Relaxed structures from a DFT study of these cases:
- Mo(CO)6 adsorbed on a full inhibitor layer of butanoic acid (bound by nPrCOOH + NH2* → C4H7O2* + NH3; 4.3 per nm²) on amorphous Si3N4 with 4.3 NH2 and 4.3 NH per nm²
- the reaction [C4H7O2]* + Mo(CO)6 → [C4H7O2]Mo(CO)5* + CO at a full inhibitor layer of butanoic acid (bound by nPrCOOH + NH2* → C4H7O2* + NH3; 4.3 per nm²) on amorphous Si3N4 with 4.3 NH2 and 4.3 NH per nm²
- the reaction Mo(CO)6 → MoC6O6(NH2)* (in which the surface's Si-N bond parts, with what it took from the surface in brackets) at a full inhibitor layer of butanoic acid (bound by nPrCOOH + NH2* → C4H7O2* + NH3; 4.3 per nm²) on amorphous Si3N4 with 4.3 NH2 and 4.3 NH per nm²
- the reaction Mo(CO)6 → Mo(CO)5* + CO at a full inhibitor layer of butanoic acid (bound by nPrCOOH + NH2* → C4H7O2* + NH3; 4.3 per nm²) on amorphous Si3N4 with 4.3 NH2 and 4.3 NH per nm²
- Mo(CO)6 adsorbed on a full inhibitor layer of butanoic acid (bound by nPrCOOH + NH2* → C4H7O2* + NH3; 4.3 per nm²), less one molecule per cell, on amorphous Si3N4 with 4.3 NH2 and 4.3 NH per nm²
- the reaction [C4H7O2]* + Mo(CO)6 → [C4H7O2]Mo(CO)5* + CO at a full inhibitor layer of butanoic acid (bound by nPrCOOH + NH2* → C4H7O2* + NH3; 4.3 per nm²), less one molecule per cell, on amorphous Si3N4 with 4.3 NH2 and 4.3 NH per nm²
- the reaction Mo(CO)6 → Mo(CO)5* + CO at a full inhibitor layer of butanoic acid (bound by nPrCOOH + NH2* → C4H7O2* + NH3; 4.3 per nm²), less one molecule per cell, on amorphous Si3N4 with 4.3 NH2 and 4.3 NH per nm²
- the reaction Mo(CO)6 → MoC6O6(NH2)* (in which the surface's Si-N bond parts, with what it took from the surface in brackets) at a full inhibitor layer of butanoic acid (bound by nPrCOOH + NH2* → C4H7O2* + NH3; 4.3 per nm²), less one molecule per cell, on amorphous Si3N4 with 4.3 NH2 and 4.3 NH per nm²

They can include metastable forms and reference structures, such as a clean host or a free molecule. Learned potentials proposed many of the starting structures, and made any amorphous part.

A slab (C26H53MoN41O16Si31), relaxed in r2SCAN+rVV10 with the first 39 atoms held:
168
Lattice="10.7284 0 0 0.5929 10.8538 0 0 0 32.5" pbc="T T F"
H 2.188 4.547 6
H 5.754 2.33 6.18
H 10.494 4.261 6.169
H 3.997 7.335 6.398
H 6.981 8.052 6.418
H 3.483 2.948 6.589
H 6.258 10.457 6.727
H 5.228 4.859 6.786
Si 1.007 4.577 6.898
H 1.956 8.568 7.009
H 10.335 1.802 7.179
N 3.734 6.919 7.282
Si 5.192 1.868 7.478
N 3.711 2.662 7.536
N 8.811 6.255 7.483
H 2.967 10.382 7.474
N 5.474 0.144 7.553
H 8.732 0.884 7.606
H 11.187 8.916 7.608
N 0.959 6.191 7.706
Si 7.428 7.49 7.714
N 8.138 0.096 7.828
Si 4.791 5.75 7.882
Si 2.231 7.385 7.867
N 10.335 8.554 8.019
N 1.193 3.546 8.275
Si 10.277 6.88 8.401
N 3.258 10.443 8.433
Si 10.619 2.415 8.501
N 6.178 6.616 8.522
Si 6.697 0.455 8.707
N 6.376 2.136 8.839
Si 2.889 3.427 8.774
Si 9.291 9.658 8.783
Si 8.696 4.95 8.914
N 7.897 8.588 8.904
N 9.094 3.269 8.985
N 3.942 4.813 9.137
N 2.371 7.853 9.543
Si 2.265 0.8 9.614
N 0.542 1.144 9.57
Si 3.474 9.264 9.637
Si 7.493 3.037 9.84
N 9.81 5.95 9.783
N 7.269 4.743 9.88
N 3.092 2.266 9.993
N 4.972 8.646 10.018
Si 6.628 8.926 10.023
Si 6.415 6.199 10.212
N 7.104 10.534 10.332
N 9.647 10.521 10.313
Si 3.923 5.086 10.832
N 3.413 10.566 10.807
Si 10.525 0.264 10.906
Si 1.96 7.067 11.108
N 7.02 7.6 11.073
N 5 6.289 11.226
N 2.288 5.331 11.284
N 7.768 2.499 11.486
Si 10.017 5.759 11.451
Si 8.423 10.323 11.503
Si 3.661 2.454 11.62
Si 4.705 7.939 11.627
N 0.954 9.684 11.636
N 4.648 3.801 11.658
N 11.103 7.057 11.746
N 10.479 4.112 11.857
N 3.036 7.99 12.143
N 4.742 1.263 12.197
N 10.48 1.364 12.278
Si 9.415 2.754 12.296
Si 1.424 4.221 12.331
Si 4.378 10.703 12.252
Si 10.633 8.565 12.448
N 8.95 8.858 12.37
Si 6.443 1.734 12.524
N 2.201 2.691 12.541
N 8.688 6.029 12.467
Si 7.92 7.51 12.483
H 4.875 4.112 12.601
N 5.285 9.279 12.594
N 7.375 0.37 12.862
Si 2.138 9.348 12.855
Si 1.284 1.378 13.204
H 8.649 5.478 13.335
N 2.945 10.818 13.309
H 5.495 9.15 13.575
H 7.901 10.732 13.739
O 6.912 7.41 13.84
O 6.26 2.728 13.867
O 9.075 2.872 13.926
O 1.265 4.886 13.874
N 0.872 8.77 13.889
O 3.449 5.176 14.318
H 0.973 8.064 14.604
C 2.286 5.261 14.656
O 0.877 1.648 14.787
O 8.595 4.855 14.869
C 8.908 3.684 14.964
H 4.063 7.974 14.963
C 5.929 2.17 15.066
C 7.19 7.396 15.138
O 9.114 0.197 15.235
O 5.858 0.973 15.224
H 5.685 5.942 15.287
O 8.174 7.985 15.57
H 5.07 9.299 15.608
O 2.9 2.026 15.702
C 1.837 1.468 15.753
H 4.774 3.719 15.841
H 0.793 6.133 15.905
C 4.433 8.449 15.878
H 6.489 3.954 16.02
C 1.824 5.779 15.986
C 6.215 6.617 15.958
C 5.702 3.205 16.12
C 9.417 10.355 16.091
H 10.061 2.488 16.237
C 9.114 3.027 16.291
H 2.465 6.616 16.26
H 1.78 10.426 16.256
H 8.358 2.242 16.391
H 3.578 8.86 16.416
H 6.811 6.031 16.662
C 5.184 7.445 16.738
C 1.398 0.498 16.806
H 1.184 3.913 16.851
H 2.895 4.217 17
C 1.916 4.696 17.07
H 0.423 0.816 17.197
H 4.487 6.723 17.175
H 9.753 4.817 17.285
H 3.399 0.165 17.47
C 5.628 2.641 17.528
C 9.064 3.987 17.466
H 8.071 4.437 17.525
C 10.86 8.388 17.475
Mo 8.921 8.952 17.494
H 4.828 1.903 17.565
H 5.663 7.949 17.578
O 1.268 8.277 17.642
H 6.551 2.096 17.749
C 2.412 0.289 17.919
C 7.158 9.863 17.992
H 2.628 2.384 18.428
H 4.468 4.252 18.416
H 2.771 10.208 18.434
C 1.696 5.246 18.47
O 6.27 10.417 18.46
C 5.406 3.717 18.583
H 6.209 4.458 18.589
H 0.707 5.697 18.576
H 10.4 2.86 18.749
H 2.431 6.017 18.71
C 8.426 7.393 18.718
C 9.395 3.289 18.775
C 2.437 1.431 18.925
H 8.698 2.472 18.978
C 9.593 10.014 18.987
H 1.781 4.453 19.215
O 8.151 6.531 19.423
H 1.485 1.504 19.456
H 5.359 3.28 19.581
H 9.349 3.982 19.616
H 3.223 1.281 19.667
O 10.017 10.661 19.846
O 6.304 10.338 23.398
C 6.567 10.831 24.375

A slab (C25H53MoN41O15Si31), relaxed in r2SCAN+rVV10 with the first 39 atoms held:
166
Lattice="10.7284 0 0 0.5929 10.8538 0 0 0 32.5" pbc="T T F"
H 2.188 4.547 6
H 5.754 2.33 6.18
H 10.494 4.261 6.169
H 3.997 7.335 6.398
H 6.981 8.052 6.418
H 3.483 2.948 6.589
H 6.258 10.457 6.727
H 5.228 4.859 6.786
Si 1.007 4.577 6.898
H 1.956 8.568 7.009
H 10.335 1.802 7.179
N 3.734 6.919 7.282
Si 5.192 1.868 7.478
N 3.711 2.662 7.536
N 8.811 6.255 7.483
H 2.967 10.382 7.474
N 5.474 0.144 7.553
H 8.732 0.884 7.606
H 11.187 8.916 7.608
N 0.959 6.191 7.706
Si 7.428 7.49 7.714
N 8.138 0.096 7.828
Si 4.791 5.75 7.882
Si 2.231 7.385 7.867
N 10.335 8.554 8.019
N 1.193 3.546 8.275
Si 10.277 6.88 8.401
N 3.258 10.443 8.433
Si 10.619 2.415 8.501
N 6.178 6.616 8.522
Si 6.697 0.455 8.707
N 6.376 2.136 8.839
Si 2.889 3.427 8.774
Si 9.291 9.658 8.783
Si 8.696 4.95 8.914
N 7.897 8.588 8.904
N 9.094 3.269 8.985
N 3.942 4.813 9.137
N 2.371 7.853 9.543
Si 2.265 0.8 9.614
N 0.542 1.144 9.57
Si 3.474 9.264 9.636
Si 7.492 3.037 9.84
N 9.81 5.95 9.783
N 7.269 4.743 9.88
N 3.092 2.266 9.993
N 4.972 8.646 10.018
Si 6.628 8.926 10.023
Si 6.415 6.199 10.212
N 7.105 10.533 10.332
N 9.648 10.521 10.313
Si 3.923 5.086 10.832
N 3.413 10.566 10.807
Si 10.525 0.264 10.906
Si 1.96 7.068 11.108
N 7.02 7.6 11.073
N 5 6.289 11.226
N 2.288 5.331 11.285
N 7.768 2.499 11.486
Si 10.017 5.759 11.451
Si 8.424 10.323 11.503
Si 3.661 2.454 11.62
Si 4.705 7.939 11.627
N 0.954 9.684 11.637
N 4.648 3.801 11.658
N 11.103 7.057 11.747
N 10.479 4.112 11.857
N 3.036 7.99 12.143
N 4.742 1.263 12.197
N 10.48 1.364 12.278
Si 9.415 2.755 12.295
Si 1.424 4.221 12.33
Si 4.378 10.703 12.252
Si 10.633 8.565 12.449
N 8.95 8.858 12.371
Si 6.443 1.733 12.523
N 2.201 2.691 12.541
N 8.688 6.029 12.467
Si 7.919 7.509 12.483
H 4.874 4.113 12.602
N 5.285 9.279 12.594
N 7.376 0.371 12.862
Si 2.138 9.348 12.856
Si 1.285 1.378 13.204
H 8.654 5.48 13.337
N 2.945 10.818 13.309
H 5.497 9.151 13.574
H 7.9 10.731 13.737
O 6.911 7.409 13.839
O 6.259 2.726 13.869
O 9.074 2.874 13.926
O 1.264 4.885 13.875
N 0.872 8.769 13.889
O 3.448 5.169 14.323
H 0.975 8.06 14.602
C 2.285 5.255 14.659
O 0.877 1.647 14.788
O 8.606 4.858 14.872
C 8.912 3.685 14.964
H 4.064 7.963 14.954
C 5.927 2.164 15.065
C 7.187 7.392 15.138
O 9.108 0.192 15.24
O 5.853 0.966 15.219
H 5.687 5.932 15.282
O 8.169 7.982 15.573
H 5.066 9.289 15.604
O 2.901 2.02 15.703
C 1.837 1.465 15.753
H 4.777 3.711 15.852
H 0.789 6.119 15.911
C 4.429 8.438 15.871
H 6.493 3.943 16.026
C 1.823 5.772 15.989
C 6.213 6.609 15.956
C 5.705 3.194 16.125
C 9.41 10.351 16.097
H 10.061 2.482 16.234
C 9.117 3.025 16.29
H 2.46 6.615 16.259
H 1.771 10.425 16.254
H 8.356 2.243 16.39
H 3.571 8.848 16.405
H 6.809 6.025 16.66
C 5.178 7.434 16.733
C 1.395 0.494 16.805
H 1.201 3.904 16.863
H 2.909 4.222 17.003
C 1.927 4.694 17.076
H 0.424 0.818 17.2
H 4.481 6.711 17.167
H 9.763 4.81 17.287
H 3.397 0.151 17.464
C 5.635 2.622 17.529
C 9.072 3.982 17.467
H 8.081 4.435 17.529
C 10.854 8.383 17.475
Mo 8.914 8.945 17.498
H 4.834 1.884 17.563
H 5.654 7.939 17.574
O 1.261 8.27 17.641
H 6.558 2.074 17.744
C 2.411 0.277 17.915
C 7.149 9.85 18.004
H 2.641 2.369 18.434
H 4.479 4.226 18.435
H 2.766 10.196 18.427
C 1.71 5.246 18.476
O 6.263 10.399 18.481
C 5.417 3.689 18.593
H 6.221 4.429 18.603
H 0.717 5.687 18.586
H 10.41 2.857 18.749
H 2.439 6.024 18.71
C 8.424 7.381 18.718
C 9.403 3.28 18.775
C 2.444 1.415 18.926
H 8.71 2.458 18.971
C 9.58 10.007 18.995
H 1.807 4.455 19.222
O 8.153 6.518 19.423
H 1.492 1.492 19.457
H 5.374 3.244 19.588
H 9.351 3.968 19.618
H 3.228 1.256 19.668
O 9.998 10.648 19.86

A slab (C22H48MoN42O14Si31), relaxed in r2SCAN+rVV10 with the first 39 atoms held:
158
Lattice="10.7284 0 0 0.5929 10.8538 0 0 0 30" pbc="T T F"
H 2.188 4.547 6
H 5.754 2.33 6.18
H 10.494 4.261 6.169
H 3.997 7.335 6.398
H 6.981 8.052 6.418
H 3.483 2.948 6.589
H 6.258 10.457 6.727
H 5.228 4.859 6.786
Si 1.007 4.577 6.898
H 1.956 8.568 7.009
H 10.335 1.802 7.178
N 3.734 6.919 7.282
Si 5.192 1.868 7.478
N 3.711 2.662 7.536
N 8.811 6.255 7.483
H 2.967 10.382 7.474
N 5.474 0.144 7.553
H 8.732 0.884 7.606
H 11.187 8.916 7.608
N 0.959 6.191 7.706
Si 7.428 7.49 7.714
N 8.138 0.096 7.828
Si 4.791 5.75 7.882
Si 2.231 7.385 7.867
N 10.335 8.554 8.019
N 1.193 3.546 8.275
Si 10.277 6.88 8.401
N 3.258 10.443 8.433
Si 10.619 2.415 8.501
N 6.178 6.616 8.522
Si 6.697 0.455 8.707
N 6.376 2.136 8.839
Si 2.889 3.427 8.774
Si 9.291 9.658 8.783
Si 8.696 4.95 8.914
N 7.897 8.588 8.904
N 9.094 3.269 8.985
N 3.942 4.813 9.137
N 2.371 7.853 9.543
Si 2.265 0.799 9.616
N 0.547 1.15 9.57
Si 3.477 9.262 9.639
Si 7.49 3.032 9.835
N 9.797 5.962 9.782
N 7.272 4.741 9.889
N 3.091 2.266 9.994
N 4.977 8.647 10.029
Si 6.636 8.92 10.035
Si 6.418 6.198 10.214
N 7.109 10.531 10.339
N 9.653 10.536 10.301
Si 3.933 5.084 10.831
N 3.41 10.565 10.814
Si 10.529 0.271 10.901
Si 1.97 7.066 11.106
N 7.023 7.591 11.093
N 5.005 6.287 11.233
N 2.307 5.336 11.286
Si 10.035 5.747 11.442
N 7.753 2.456 11.46
Si 8.441 10.323 11.492
Si 3.664 2.451 11.616
Si 4.708 7.94 11.638
N 0.962 9.684 11.612
N 4.657 3.795 11.652
N 11.111 7.051 11.731
N 10.521 4.097 11.772
N 3.036 7.995 12.143
N 4.74 1.252 12.188
N 10.472 1.362 12.282
Si 9.411 2.782 12.287
Si 1.432 4.223 12.31
N 8.966 8.848 12.318
Si 4.361 10.705 12.268
Si 10.64 8.561 12.419
Si 6.446 1.701 12.49
N 8.728 6.018 12.505
Si 7.946 7.5 12.498
N 2.218 2.695 12.558
H 4.894 4.108 12.591
N 5.263 9.282 12.618
Si 2.133 9.357 12.846
N 7.409 0.363 12.88
Si 1.268 1.4 13.216
H 8.553 5.29 13.196
N 2.92 10.838 13.329
H 5.527 9.148 13.584
H 7.847 10.672 13.716
N 8.996 3.332 13.843
O 6.243 2.674 13.865
O 1.224 4.892 13.851
O 7.012 7.561 13.896
N 0.858 8.782 13.86
H 8.244 2.966 14.399
H 9.719 3.757 14.406
O 3.391 5.127 14.386
H 0.924 8.106 14.605
H 9.762 0.111 14.744
O 0.897 1.913 14.747
C 2.22 5.174 14.702
C 5.775 2.096 15.001
O 5.65 0.897 15.114
C 7.558 7.799 15.113
O 8.747 7.932 15.279
H 4.881 3.901 15.616
H 3.413 7.628 15.644
C 9.909 0.515 15.747
C 10.673 1.798 15.693
H 5.75 8.591 15.857
H 0.826 6.156 15.96
C 5.479 3.104 16.072
C 1.696 5.498 16.073
H 5.981 6.892 16.15
H 8.938 0.723 16.205
H 3.393 1.226 16.243
O 8.733 5.166 16.191
C 6.5 7.858 16.176
H 1.541 10.219 16.154
H 6.439 3.571 16.33
H 1.282 4.552 16.447
O 10.542 2.692 16.499
H 10.761 9.387 16.484
H 2.751 2.82 16.634
C 11.277 10.345 16.597
C 3.047 7.54 16.671
H 2.15 8.155 16.764
C 3.386 2.011 17.001
H 3.642 5.482 16.974
C 2.733 6.09 17.013
H 8.316 9.837 17.016
C 4.797 2.507 17.295
C 8.853 4.995 17.314
H 3.803 7.96 17.337
H 6.681 10.33 17.451
C 7.021 8.193 17.563
H 5.408 1.69 17.683
C 7.487 9.635 17.695
H 7.844 7.515 17.803
H 2.919 1.61 17.902
H 2.361 6.027 18.039
H 4.762 3.273 18.076
C 0.662 10.712 18.069
H 0.537 0.835 18.207
H 6.227 7.992 18.287
H 10.406 10.742 18.54
H 1.263 9.973 18.602
O 7.919 1.712 18.664
H 7.826 9.847 18.71
C 8.298 2.755 18.929
O 1.246 3.637 19.149
C 10.896 4.005 19.192
Mo 8.944 4.658 19.332
C 6.991 5.254 19.481
O 5.892 5.56 19.554
C 9.609 6.581 19.635
O 9.988 7.65 19.769
C 8.97 4.274 21.352
O 8.971 4.061 22.473

A slab (C22H48MoN42O14Si31), relaxed in r2SCAN+rVV10 with the first 39 atoms held:
158
Lattice="10.7284 0 0 0.5929 10.8538 0 0 0 30" pbc="T T F"
H 2.188 4.547 6
H 5.754 2.33 6.18
H 10.494 4.261 6.169
H 3.997 7.335 6.398
H 6.981 8.052 6.417
H 3.483 2.948 6.589
H 6.258 10.457 6.727
H 5.228 4.859 6.786
Si 1.007 4.577 6.898
H 1.956 8.568 7.009
H 10.335 1.802 7.178
N 3.734 6.919 7.282
Si 5.192 1.868 7.478
N 3.711 2.662 7.536
N 8.811 6.255 7.483
H 2.967 10.382 7.474
N 5.474 0.144 7.553
H 8.732 0.884 7.606
H 11.187 8.916 7.608
N 0.959 6.191 7.706
Si 7.428 7.49 7.714
N 8.138 0.096 7.828
Si 4.791 5.75 7.882
Si 2.231 7.385 7.867
N 10.335 8.554 8.019
N 1.193 3.546 8.275
Si 10.277 6.88 8.401
N 3.258 10.443 8.433
Si 10.619 2.415 8.501
N 6.178 6.616 8.522
Si 6.697 0.455 8.707
N 6.376 2.136 8.839
Si 2.889 3.427 8.774
Si 9.291 9.658 8.783
Si 8.696 4.95 8.914
N 7.897 8.588 8.904
N 9.094 3.269 8.985
N 3.942 4.813 9.137
N 2.371 7.853 9.543
Si 2.264 0.797 9.613
N 0.545 1.141 9.557
Si 3.479 9.262 9.637
Si 7.49 3.034 9.835
N 9.8 5.96 9.786
N 7.27 4.742 9.884
N 3.086 2.265 9.992
N 4.978 8.645 10.028
Si 6.637 8.919 10.039
Si 6.42 6.199 10.216
N 7.109 10.531 10.341
N 9.65 10.528 10.304
Si 3.932 5.087 10.829
N 3.411 10.563 10.811
Si 10.526 0.272 10.892
Si 1.963 7.069 11.106
N 7.032 7.59 11.096
N 5.005 6.29 11.233
N 2.303 5.341 11.276
N 7.755 2.468 11.462
Si 10.031 5.752 11.451
Si 8.437 10.328 11.501
Si 3.665 2.452 11.61
N 4.659 3.795 11.642
Si 4.697 7.939 11.635
N 0.961 9.691 11.619
N 11.106 7.059 11.745
N 10.526 4.116 11.819
N 3.029 7.995 12.147
N 4.743 1.253 12.173
N 10.475 1.375 12.251
Si 9.411 2.784 12.297
Si 1.447 4.233 12.322
N 8.964 8.854 12.341
Si 4.369 10.704 12.261
Si 10.638 8.573 12.426
Si 6.439 1.718 12.486
N 8.704 6.005 12.496
Si 7.944 7.497 12.507
N 2.219 2.695 12.555
H 4.882 4.112 12.584
N 5.264 9.276 12.613
N 7.402 0.379 12.883
Si 2.131 9.361 12.852
Si 1.266 1.39 13.18
H 8.605 5.328 13.252
N 2.932 10.838 13.319
H 5.537 9.134 13.575
H 7.843 10.686 13.717
O 6.235 2.709 13.848
N 9.007 3.299 13.88
O 1.349 4.902 13.882
O 7.079 7.649 13.943
N 0.85 8.799 13.877
O 3.564 5.172 14.167
H 8.372 2.747 14.436
H 9.822 3.525 14.436
C 2.434 5.227 14.601
H 0.921 8.085 14.588
O 0.734 1.692 14.719
C 5.751 2.148 14.978
O 5.541 0.956 15.066
H 3.606 7.841 15.119
C 7.719 7.879 15.119
O 8.811 7.427 15.367
H 6.434 9.54 15.463
C 1.496 1.611 15.84
H 4.606 3.681 15.782
O 2.436 2.34 16.036
C 2.085 5.625 16.01
H 1.115 6.132 15.997
C 6.902 8.738 16.042
C 5.512 3.136 16.076
H 6.315 3.88 16.063
H 9.474 9.873 16.095
H 7.684 0.318 16.236
C 3.278 7.858 16.162
H 2.32 8.377 16.211
H 1.675 10.461 16.185
H 6.08 8.106 16.391
H 1.926 4.67 16.527
H 4.114 5.926 16.632
O 10.117 3.532 16.743
C 3.156 6.445 16.716
H 3.992 8.455 16.733
C 0.999 0.539 16.757
C 8.741 10.333 16.761
H 10.65 0.691 16.876
C 7.683 9.331 17.205
H 4.689 1.601 17.295
C 5.327 2.474 17.435
C 9.983 4.287 17.59
H 9.276 10.732 17.625
O 10.968 8.093 17.732
H 6.293 2.101 17.795
O 6.8 6.142 17.832
H 2.916 6.485 17.784
H 8.155 8.527 17.775
H 2.79 0.432 17.927
H 6.971 9.818 17.877
C 1.71 0.462 18.097
H 3.718 3.737 18.115
C 10.477 7.176 18.2
C 7.817 5.954 18.317
H 1.645 2.576 18.548
C 4.698 3.403 18.462
H 5.306 4.291 18.641
H 2.032 10.372 18.579
C 1.362 1.63 19.011
H 0.287 1.656 19.214
Mo 9.641 5.553 19.159
H 4.557 2.896 19.419
C 0.77 5.129 19.938
H 1.881 1.561 19.969
C 8.832 3.956 20.16
O 1.808 4.899 20.352
O 8.385 3.062 20.712
C 9.206 6.763 20.765
O 8.947 7.427 21.656

A slab (C22H48MoN42O14Si31), relaxed in r2SCAN+rVV10 with the first 39 atoms held:
158
Lattice="10.7284 0 0 0.5929 10.8538 0 0 0 30" pbc="T T F"
H 2.188 4.547 6
H 5.754 2.33 6.18
H 10.494 4.261 6.169
H 3.997 7.335 6.398
H 6.981 8.052 6.418
H 3.483 2.948 6.589
H 6.258 10.457 6.727
H 5.228 4.859 6.786
Si 1.007 4.577 6.898
H 1.956 8.568 7.009
H 10.335 1.802 7.178
N 3.734 6.919 7.282
Si 5.192 1.868 7.478
N 3.711 2.662 7.536
N 8.811 6.255 7.483
H 2.967 10.382 7.474
N 5.474 0.144 7.553
H 8.732 0.884 7.606
H 11.187 8.916 7.608
N 0.959 6.191 7.706
Si 7.428 7.49 7.714
N 8.138 0.096 7.828
Si 4.791 5.75 7.882
Si 2.231 7.385 7.867
N 10.335 8.554 8.019
N 1.193 3.546 8.275
Si 10.277 6.88 8.401
N 3.258 10.443 8.433
Si 10.619 2.415 8.501
N 6.178 6.616 8.522
Si 6.697 0.455 8.707
N 6.376 2.136 8.839
Si 2.889 3.427 8.774
Si 9.291 9.658 8.783
Si 8.696 4.95 8.914
N 7.897 8.588 8.904
N 9.094 3.269 8.985
N 3.942 4.813 9.137
N 2.371 7.853 9.543
Si 2.264 0.798 9.616
N 0.546 1.151 9.572
Si 3.476 9.263 9.64
Si 7.491 3.032 9.838
N 9.798 5.959 9.781
N 7.271 4.741 9.887
N 3.095 2.262 9.987
N 4.976 8.649 10.032
Si 6.635 8.919 10.036
Si 6.419 6.198 10.215
N 7.11 10.53 10.338
N 9.653 10.536 10.303
Si 3.935 5.087 10.829
N 3.405 10.564 10.817
Si 10.528 0.273 10.906
Si 1.967 7.067 11.104
N 7.024 7.591 11.094
N 5.005 6.29 11.234
N 2.309 5.338 11.28
Si 10.032 5.742 11.442
N 7.752 2.462 11.468
Si 8.44 10.319 11.492
Si 3.672 2.452 11.604
N 4.665 3.796 11.645
Si 4.703 7.941 11.639
N 0.959 9.684 11.612
N 11.108 7.049 11.728
N 10.522 4.096 11.781
N 3.032 7.996 12.144
N 4.741 1.25 12.175
N 10.478 1.364 12.289
Si 9.411 2.784 12.305
Si 1.436 4.228 12.308
N 8.965 8.844 12.323
Si 4.36 10.706 12.27
Si 10.637 8.557 12.415
Si 6.445 1.696 12.488
N 2.229 2.703 12.542
N 8.712 6.002 12.491
Si 7.947 7.492 12.5
H 4.901 4.106 12.585
N 5.258 9.281 12.624
Si 2.127 9.357 12.847
N 7.408 0.36 12.878
Si 1.28 1.415 13.206
H 8.592 5.301 13.222
N 2.914 10.842 13.333
H 5.521 9.142 13.59
H 7.828 10.658 13.703
O 1.24 4.916 13.841
O 6.227 2.649 13.877
N 8.987 3.325 13.864
O 7.037 7.587 13.915
N 0.852 8.773 13.856
H 8.218 2.95 14.392
O 3.404 5.176 14.378
H 9.734 3.641 14.469
H 0.911 8.09 14.595
O 0.914 2.026 14.704
C 2.23 5.232 14.682
C 5.707 2.051 14.98
O 5.549 0.852 15.051
C 7.647 7.762 15.113
H 10.833 10.721 15.082
O 8.844 7.669 15.253
H 3.307 7.804 15.453
H 4.746 3.802 15.634
C 0.225 1.723 15.817
H 0.781 6.187 15.909
H 6.246 9.101 15.921
C 10.637 0.278 16.016
C 1.701 5.605 16.041
H 8.469 10.832 16.01
C 5.396 3.032 16.067
H 5.825 7.418 16.129
H 1.469 10.628 16.141
C 6.664 8.119 16.189
H 3.375 1.101 16.257
H 6.333 3.549 16.301
H 1.369 4.655 16.481
O 8.567 4.786 16.501
C 2.937 7.766 16.482
H 2.004 8.334 16.53
O 10.674 2.61 16.592
H 8.269 1.561 16.692
H 2.71 2.673 16.711
C 8.283 0.485 16.888
H 3.65 5.771 16.92
C 2.707 6.326 16.926
C 3.367 1.864 17.036
H 3.661 8.277 17.117
C 9.698 0.003 17.177
C 4.772 2.392 17.3
H 10.281 9.779 17.361
H 8.183 8.772 17.542
C 8.905 4.763 17.591
C 7.273 8.172 17.579
H 7.611 0.292 17.726
H 5.42 1.583 17.65
H 2.931 1.433 17.939
H 7.589 7.166 17.868
H 2.343 6.316 17.958
H 10.084 0.478 18.083
H 4.74 3.14 18.098
H 5.973 9.737 18.319
C 6.309 8.738 18.61
H 5.423 8.107 18.719
O 1.635 3.709 19.088
C 0.571 4.093 19.231
O 10.492 7.78 19.192
C 10.086 6.722 19.342
Mo 9.398 4.803 19.586
H 6.779 8.815 19.592
C 8.746 2.865 19.803
O 8.378 1.793 19.936
C 7.503 5.462 20.005
O 6.438 5.801 20.243
C 9.832 4.894 21.59
O 10.067 4.958 22.705
